Relaxed structures: Fm-3m Co2MnSn(110) on Fm-3m La(110)

3 cells of Co2MnSn(110) on 4 of La(110), with [1-1-2] along [1-10]; the film is strained by +2.2% and +2.2% in the plane and −2.5% along its normal. The learned potential PET-MAD placed the film on the substrate, for up to three pairs of terminations. DFT then relaxed up to 6 Å on each side of the interface, with the rest of the substrate held and the rest of the film rigid, and the same atoms of each slab alone.

The strained slab of Fm-3m Co2MnSn(110) alone (36 Co, 18 Mn and 18 Sn atoms), relaxed in r2SCAN+rVV10:
72
Lattice="7.4313 0 0 0 10.5094 0 0 0 24" pbc="T T F"
Sn 7.065 0.653 6.722
Sn 2.111 4.157 6.722
Sn 4.588 7.66 6.722
Co 2.132 1.512 6.781
Co 7.044 3.298 6.78
Co 4.609 5.015 6.781
Co 2.09 6.801 6.78
Co 7.086 8.518 6.781
Co 4.567 10.305 6.78
Mn 4.588 2.405 6.918
Mn 7.065 5.908 6.918
Mn 2.111 9.411 6.918
Sn 3.349 0.653 8.909
Co 5.837 1.521 8.868
Mn 0.872 2.404 8.877
Co 3.339 3.288 8.867
Sn 5.826 4.156 8.909
Co 0.883 5.024 8.867
Mn 3.349 5.908 8.877
Co 5.816 6.792 8.867
Sn 0.872 7.659 8.909
Co 3.36 8.527 8.867
Mn 5.826 9.411 8.877
Co 0.862 10.295 8.867
Sn 7.065 0.652 10.954
Co 2.094 1.542 10.959
Mn 4.588 2.404 10.958
Co 7.081 3.265 10.959
Sn 2.111 4.155 10.954
Co 4.571 5.046 10.959
Mn 7.065 5.907 10.958
Co 2.127 6.769 10.959
Sn 4.588 7.659 10.954
Co 7.048 8.549 10.959
Mn 2.111 9.41 10.958
Co 4.604 10.272 10.959
Sn 3.349 0.652 13.023
Co 5.826 1.528 13.023
Mn 0.872 2.403 13.023
Co 3.349 3.279 13.023
Sn 5.826 4.155 13.023
Co 0.872 5.031 13.023
Mn 3.349 5.907 13.023
Co 5.826 6.782 13.023
Sn 0.872 7.658 13.023
Co 3.349 8.534 13.023
Mn 5.826 9.41 13.023
Co 0.872 10.286 13.023
Sn 7.064 0.652 15.071
Co 2.11 1.528 15.071
Mn 4.587 2.403 15.071
Co 7.064 3.279 15.071
Sn 2.11 4.155 15.071
Co 4.587 5.031 15.071
Mn 7.064 5.907 15.071
Co 2.11 6.782 15.071
Sn 4.587 7.658 15.071
Co 7.064 8.534 15.071
Mn 2.11 9.41 15.071
Co 4.587 10.286 15.071
Sn 3.349 0.652 17.118
Co 5.826 1.528 17.118
Mn 0.872 2.403 17.118
Co 3.349 3.279 17.118
Sn 5.826 4.155 17.118
Co 0.872 5.031 17.118
Mn 3.349 5.907 17.118
Co 5.826 6.782 17.118
Sn 0.872 7.658 17.118
Co 3.349 8.534 17.118
Mn 5.826 9.41 17.118
Co 0.872 10.286 17.118
